Relaxed structures from a DFT study of the aqueous equilibrium [Ga(HO2)2(H2O)4]⁺ + HO2⁻ ⇌ [Ga(HO2)3(H2O)2] + 2 H2O; ligand, in any protonation state: peroxide

They can include metastable forms and fragments. Learned potentials proposed many of the starting structures.

A dissolved species (1 Ga, 7 H and 8 O atoms, singlet), relaxed in B3LYP-D4 in a continuum of water:
16
pbc="F F F"
Ga -0.103 -0.206 0.031
O 1.805 1.828 -0.179
O 1.342 0.8 0.739
O 0.453 -1.72 -2.255
O 0.228 -1.866 -0.826
O -2.415 0.038 1.597
O -1.888 0.387 0.288
O -0.105 0.821 -1.748
O -0.156 -1.274 1.798
H 1.486 2.646 0.244
H 1.407 -1.899 -2.336
H -2.425 0.898 2.055
H 0.653 1.437 -1.641
H 0.171 0.13 -2.392
H 0.549 -1.062 2.434
H -1.004 -0.958 2.192

A dissolved species (1 Ga, 9 H and 9 O atoms, singlet), relaxed in B3LYP-D4 in a continuum of water:
19
pbc="F F F"
Ga 0.358 0.382 0.214
O -1.705 -0.106 -0.451
O -2.407 1.131 -0.689
O 0.587 -1.816 -0.553
O 1.999 -2.104 -0.619
O -0.124 -0.429 1.901
O -1.556 -0.64 2.063
O 2.199 0.191 0.537
O 0.634 0.702 -1.83
O -0.25 2.162 0.318
H -2.024 -0.399 0.45
H -1.734 1.783 -0.314
H 0.276 -2.38 0.181
H 2.352 -1.268 -0.168
H -1.604 -1.59 2.273
H 2.715 0.854 0.054
H 0.738 -0.106 -2.36
H -0.091 1.2 -2.248
H -0.362 2.432 1.242

A dissolved species (1 Ga, 7 H and 8 O atoms, singlet), relaxed in B3LYP-D4 in a continuum of water:
16
pbc="F F F"
Ga 0.007 -0.166 0.066
O 2.028 1.708 -0.417
O 1.525 0.828 0.625
O 0.287 -1.894 -2.118
O 0.233 -1.902 -0.666
O -2.236 0.237 1.691
O -1.742 0.511 0.352
O -0.024 0.717 -1.788
O 0.021 -1.091 1.914
H 1.796 2.59 -0.074
H -0.566 -2.296 -2.361
H -2.212 1.118 2.107
H 0.789 1.272 -1.77
H 0.154 -0.046 -2.385
H 0.75 -0.843 2.507
H -0.81 -0.743 2.317

A dissolved species (1 Ga, 9 H and 9 O atoms, singlet), relaxed in B3LYP-D4 in a continuum of water:
19
pbc="F F F"
Ga 0.393 0.399 0.149
O -1.705 -0.062 -0.458
O -2.394 1.187 -0.668
O 0.575 -1.776 -0.761
O 1.983 -2.085 -0.832
O -0.049 -0.489 1.807
O -1.483 -0.555 2.066
O 2.256 0.212 0.318
O 0.613 0.769 -1.874
O -0.212 2.172 0.338
H -2.001 -0.348 0.453
H -1.71 1.824 -0.287
H 0.248 -2.378 -0.066
H 2.348 -1.265 -0.364
H -1.599 -1.486 2.328
H 2.517 0.138 1.248
H 0.598 -0.025 -2.436
H -0.068 1.362 -2.234
H -0.309 2.405 1.273

A dissolved species (1 Ga, 9 H and 9 O atoms, singlet), relaxed in B3LYP-D4 in a continuum of water:
19
pbc="F F F"
Ga 0.17 -0.197 0.215
O 1.728 0.83 0.768
O 1.377 1.91 1.677
O 0.841 -1.91 0.864
O 1.139 -2.796 -0.254
O -2.253 -0.306 -1.328
O -1.466 -1.072 -0.373
O -0.621 1.585 -0.61
O 1.058 -0.526 -1.645
O -0.638 0.258 2.081
H 1.214 2.663 1.081
H 0.304 -3.282 -0.38
H -1.968 -0.667 -2.187
H -0.907 2.228 0.059
H -1.443 1.233 -1.034
H 1.886 -0.035 -1.779
H 1.306 -1.476 -1.552
H -0.145 1.077 2.321
H -1.582 0.485 2.076

A dissolved species (1 Ga, 7 H and 8 O atoms, singlet), relaxed in B3LYP-D4 in a continuum of water:
16
pbc="F F F"
Ga 0.016 0.428 0.016
O -2.635 1.238 -0.458
O -1.302 1.77 -0.237
O -0.447 -1.869 1.594
O 0.286 -0.611 1.584
O 2.637 1.417 0.129
O 1.287 1.791 0.527
O 1.226 -0.054 -1.51
O -1.265 -0.994 -0.755
H 2.109 0.279 -1.217
H 0.265 -2.526 1.493
H -1.299 -1.656 -0.026
H -3.053 1.334 0.417
H 2.986 0.97 0.921
H -2.127 -0.516 -0.752
H 1.315 -0.999 -1.723

A dissolved species (1 Ga, 9 H and 9 O atoms, singlet), relaxed in B3LYP-D4 in a continuum of water:
19
pbc="F F F"
Ga -0.065 -0.341 -0.019
O -0.078 1.589 -1.304
O 0.473 1.271 -2.6
O -2.885 0.013 0.278
O -1.899 -0.697 -0.524
O 0.109 -1.732 1.31
O 1.48 -1.865 1.79
O -0.771 1.098 1.309
O 1.825 0.389 0.474
O 0.576 -1.092 -1.639
H 1.826 1.233 0.957
H 0.614 0.272 -2.459
H -1.748 0.947 1.222
H 1.812 -2.629 1.284
H -3.32 0.584 -0.381
H -1.008 1.807 -1.505
H 2.122 -0.303 1.113
H 1.477 -1.433 -1.535
H -0.54 0.888 2.23

A dissolved species (1 Ga, 9 H and 9 O atoms, singlet), relaxed in B3LYP-D4 in a continuum of water:
19
pbc="F F F"
Ga -0.096 -0.119 0.383
O -1.747 0.393 1.273
O -2.905 0.382 0.386
O -0.323 -1.998 0.837
O 0.632 -2.874 0.167
O 1.564 1.577 1.967
O 0.973 0.243 1.966
O 1.604 -0.627 -0.734
O 0.254 1.838 -0.274
O -1.158 -0.366 -1.407
H -3.126 1.328 0.314
H 0.079 -3.323 -0.497
H 2.51 1.389 1.835
H 1.561 -1.613 -0.648
H 1.547 -0.434 -1.685
H 0.739 1.913 -1.112
H 0.877 2.136 0.437
H -2.06 -0.103 -1.093
H -0.924 0.257 -2.115

A dissolved species (1 Ga, 7 H and 8 O atoms, singlet), relaxed in B3LYP-D4 in a continuum of water:
16
pbc="F F F"
Ga 0.161 -0.159 0.109
O 0.56 -2.974 -1.02
O -0.312 -1.862 -1.308
O -1.937 0.334 1.846
O -1.547 -0.584 0.787
O 0.413 2.24 -1.264
O 0.379 0.806 -1.5
O 1.51 -1.281 0.697
O 0.427 1.462 1.301
H 2.39 -0.895 0.571
H -2.682 0.812 1.44
H -0.415 1.511 1.807
H -0.068 -1.614 -2.221
H -0.465 2.525 -1.575
H 1.157 -2.536 -0.338
H 0.428 2.217 0.67

A dissolved species with 12 outer waters (1 Ga, 31 H and 20 O atoms, singlet), relaxed in B3LYP-D4 in a continuum of water:
52
pbc="F F F"
Ga 0.842 -0.521 0.475
O 2.995 1.322 0.252
O 2.12 0.693 1.223
O 1.037 -3.066 -0.775
O 0.874 -2.421 0.513
O -1.898 0.213 0.613
O -0.774 0.141 -0.299
O 1.744 -0.328 -1.322
O 0.064 -0.542 2.35
H 2.561 2.218 0.116
H 0.179 -2.867 -1.226
H -1.835 1.162 0.95
H 2.349 0.438 -1.199
H 1.198 -0.207 -2.152
H 0.309 -1.277 3
H -0.907 -0.52 2.256
O 0.165 -0.245 -3.471
H 0.579 -0.554 -4.291
H -0.373 -1.005 -3.129
O -0.528 2.671 -1.283
H -0.538 1.735 -0.962
H -0.999 2.608 -2.141
O -1.618 2.747 1.329
H -0.767 2.779 1.829
H -1.369 3.02 0.422
O -3.93 -2.109 -2.422
H -3.959 -1.162 -2.144
H -4.165 -2.103 -3.362
O 2.651 -3.296 2.297
H 2.045 -3.068 1.54
H 2.945 -4.208 2.156
O -1.21 -2.004 -1.968
H -2.158 -2.187 -2.171
H -1.222 -1.236 -1.348
O -3.661 0.485 -1.535
H -4.444 1.001 -1.291
H -3.129 0.404 -0.708
O 0.82 -2.367 4.064
H 0.135 -3.021 4.267
H 1.503 -2.854 3.538
O 1.733 3.655 -0.07
H 0.944 3.391 -0.6
H 1.406 3.684 0.852
O -1.959 1.659 -3.492
H -2.582 1.249 -2.852
H -1.238 1.002 -3.587
O 0.883 2.78 2.481
H 1.351 1.968 2.161
H 1.105 2.875 3.419
O 3.889 -0.79 2.789
H 3.567 -1.704 2.647
H 3.271 -0.239 2.258

A dissolved species with 12 outer waters (1 Ga, 31 H and 20 O atoms, singlet), relaxed in B3LYP-D4 in a continuum of water:
52
pbc="F F F"
Ga 0.248 -0.448 1.239
O 1.104 -3.256 0.049
O -0.161 -2.567 0.096
O -1.777 -0.218 3.077
O -1.083 -1.238 2.308
O 0.122 1.649 -0.533
O -0.617 0.442 -0.202
O 1.986 -0.992 0.932
O 0.619 1.016 2.509
H 2.312 -0.497 0.14
H -2.371 0.2 2.393
H -0.186 1.249 3.007
H -0.322 -2.292 -0.851
H -0.545 2.149 -1.095
H 1.7 -2.514 0.376
H 1.098 1.866 2.203
O 2.216 -3.744 -2.544
H 1.788 -3.623 -1.672
H 2.191 -2.846 -2.935
O -4.659 -1.104 0.082
H -4.627 -1.216 -0.88
H -4.077 -1.82 0.448
O 1.876 -1.057 -3.354
H 1.885 -0.745 -4.272
H 0.923 -1.097 -3.09
O 3.95 -0.173 2.603
H 3.213 -0.561 2.063
H 4.659 -0.833 2.578
O -3.06 0.924 0.963
H -2.224 0.812 0.45
H -3.673 0.234 0.601
O 2.575 0.611 -1.257
H 2.452 0.056 -2.061
H 1.714 1.074 -1.138
O 1.938 3.098 1.779
H 1.478 3.563 1.063
H 2.758 2.715 1.358
O -3.739 3.286 -0.224
H -3.628 4.016 0.403
H -3.56 2.463 0.299
O -1.634 3.03 -1.94
H -2.424 3.167 -1.355
H -1.97 2.558 -2.717
O 4.112 1.88 0.729
H 4.184 1.164 1.404
H 3.719 1.433 -0.05
O -0.593 -1.297 -2.22
H -0.698 -0.53 -1.595
H -1.433 -1.387 -2.695
O -2.979 -2.882 1.267
H -2.502 -3.433 0.628
H -2.276 -2.285 1.635

A dissolved species with 12 outer waters (1 Ga, 33 H and 21 O atoms, singlet), relaxed in B3LYP-D4 in a continuum of water:
55
pbc="F F F"
Ga -0.371 0.699 0.491
O 1.151 1.851 0.908
O 0.779 3.23 1.158
O 0.199 -0.708 1.734
O 0.887 -1.801 1.073
O -2.685 0.022 -1.143
O -1.902 -0.439 -0.011
O -1.115 2.075 -0.817
O 0.823 -0.139 -1.002
O -1.319 1.642 2.041
H 0.835 3.611 0.254
H 0.137 -2.429 0.838
H -2.514 -0.674 -1.832
H -0.421 2.561 -1.34
H -1.721 1.568 -1.4
H 1.622 0.419 -1.24
H 1.148 -0.948 -0.543
H -0.944 2.543 2.049
H -2.32 1.728 2.043
O 3.188 -1.65 2.55
H 2.388 -1.855 2.013
H 3.908 -2.136 2.122
O 3.407 1.123 2.137
H 2.533 1.389 1.741
H 3.337 0.153 2.289
O -1.304 -3.079 0.352
H -1.639 -2.177 0.122
H -1.219 -3.543 -0.514
O -1.224 -4.214 -2.175
H -0.332 -4.345 -2.532
H -1.55 -3.384 -2.599
O -3.954 1.679 2.096
H -4.002 0.684 2.136
H -4.296 1.991 2.948
O 4.832 1.622 -0.093
H 4.378 1.396 0.767
H 5.513 0.943 -0.212
O 0.097 -0.45 -3.687
H 0.343 -0.341 -2.741
H -0.079 0.449 -4.002
O -3.684 -0.992 1.944
H -3.08 -0.814 1.177
H -3.044 -1.257 2.645
O -2.153 -1.795 -3.097
H -2.808 -1.802 -3.812
H -1.362 -1.309 -3.455
O -1.52 -1.596 3.606
H -1.372 -2.546 3.719
H -0.86 -1.312 2.915
O 0.985 3.441 -1.664
H 1.041 4.103 -2.369
H 1.713 2.79 -1.825
O 2.805 1.411 -1.837
H 3.593 1.483 -1.228
H 3.152 1.133 -2.698

A dissolved species with 12 outer waters (1 Ga, 33 H and 21 O atoms, singlet), relaxed in B3LYP-D4 in a continuum of water:
55
pbc="F F F"
Ga 0.278 -0.384 -0.357
O 2.471 1.37 -0.526
O 1.322 1.136 0.344
O -0.604 -1.755 -2.724
O -0.566 -1.894 -1.278
O -1.675 1.341 1.06
O -1.52 0.328 0.035
O 0.322 0.604 -2.212
O 0.284 -1.48 1.329
H 3.11 1.826 0.087
H -1.573 -1.886 -2.936
H -1.195 2.144 0.7
H 1.225 0.846 -2.476
H 0.018 -0.117 -2.815
H 1.193 -1.682 1.7
H -0.226 -1.058 2.074
O 2.128 -1.231 -0.78
H 2.721 -0.452 -0.845
H 2.16 -1.713 -1.655
O 4.116 2.563 1.279
H 5.041 2.279 1.216
H 3.723 2.018 2.004
O 2.658 -1.843 2.477
H 3.349 -2.073 1.837
H 2.764 -0.868 2.635
O -3.216 -2.262 -3.082
H -3.253 -2.701 -2.194
H -3.78 -1.477 -2.997
O 0.763 1.276 4.775
H 0.056 0.761 4.317
H 0.973 0.765 5.572
O 2.576 0.852 2.738
H 1.986 1.052 3.504
H 2.004 0.932 1.93
O -3.546 -1.213 0.974
H -2.801 -0.668 0.608
H -4.351 -0.763 0.679
O -0.21 3.327 0.086
H -0.526 3.411 -0.845
H 0.47 2.606 0.086
O -2.883 1.252 -2.079
H -2.73 0.624 -2.801
H -2.379 0.873 -1.306
O -1.367 3.518 -2.431
H -1.925 2.7 -2.38
H -0.739 3.345 -3.148
O -2.758 -3.345 -0.606
H -3.176 -2.696 0.006
H -1.882 -2.92 -0.787
O 1.967 -2.612 -3.066
H 1.009 -2.419 -3.173
H 2.396 -2.214 -3.839
O -1.032 -0.09 3.209
H -1.842 -0.476 3.576
H -1.327 0.545 2.503
